Relaxed point defects in Zr3Ga (Pm-3n)

Each is one defect in a periodic cell, named by the atoms that it adds and removes. Nearby atoms may have rearranged, and its site needn't be the most stable one. Unless it was free, the lattice is the bulk crystal's, which may come from another functional.

One interstitial O atom (Ga16OZr48, net moment 4.6 μB), relaxed in r2SCAN with the lattice free:
65
Lattice="10.9917 0 0 0 11.0542 0 0 0 11.0542" pbc="T T T"
Zr 2.672 1.275 0.015
Zr 8.204 1.392 0.015
O 4.105 2.761 0.015
Zr 8.204 4.131 0.015
Zr 2.672 4.247 0.015
Ga 10.964 5.526 0.015
Ga 5.533 5.623 0.015
Zr 8.252 6.901 0.015
Zr 2.761 6.959 0.015
Zr 2.761 9.617 0.015
Zr 8.252 9.676 0.015
Ga 5.533 10.954 0.015
Ga 10.964 11.051 0.015
Zr 0.007 2.761 1.385
Zr 5.516 8.288 1.406
Zr 10.979 8.288 1.403
Zr 5.538 2.761 1.501
Zr 6.856 -0.001 2.778
Ga 8.239 2.761 2.78
Zr 1.355 5.524 2.777
Zr 4.105 5.541 2.795
Zr 6.856 5.524 2.778
Zr 9.601 5.528 2.782
Ga 2.737 8.288 2.786
Ga 8.233 8.288 2.777
Zr 4.105 11.035 2.795
Zr 9.601 11.048 2.782
Zr 1.355 11.053 2.777
Ga 2.678 2.761 2.876
Zr 5.45 2.761 4.213
Zr 10.95 2.761 4.155
Zr 5.484 8.288 4.164
Zr 10.973 8.288 4.158
Ga 10.969 -0.001 5.542
Zr 2.694 1.37 5.542
Zr 8.224 1.373 5.542
Zr 8.224 4.149 5.542
Zr 2.694 4.152 5.542
Ga 5.474 5.533 5.542
Ga 10.969 5.523 5.542
Zr 2.727 6.911 5.542
Zr 8.229 6.904 5.542
Zr 2.727 9.666 5.542
Zr 8.229 9.672 5.542
Ga 5.474 11.044 5.542
Zr 5.45 2.761 6.871
Zr 10.95 2.761 6.93
Zr 5.484 8.288 6.92
Zr 10.973 8.288 6.926
Ga 2.678 2.761 8.208
Zr 6.856 -0.001 8.306
Ga 8.239 2.761 8.304
Zr 1.355 5.524 8.307
Zr 4.105 5.541 8.289
Zr 6.856 5.524 8.306
Zr 9.601 5.528 8.302
Ga 2.737 8.288 8.298
Ga 8.233 8.288 8.307
Zr 4.105 11.035 8.289
Zr 9.601 11.048 8.302
Zr 1.355 11.053 8.307
Zr 5.538 2.761 9.583
Zr 0.007 2.761 9.699
Zr 5.516 8.288 9.678
Zr 10.979 8.288 9.681
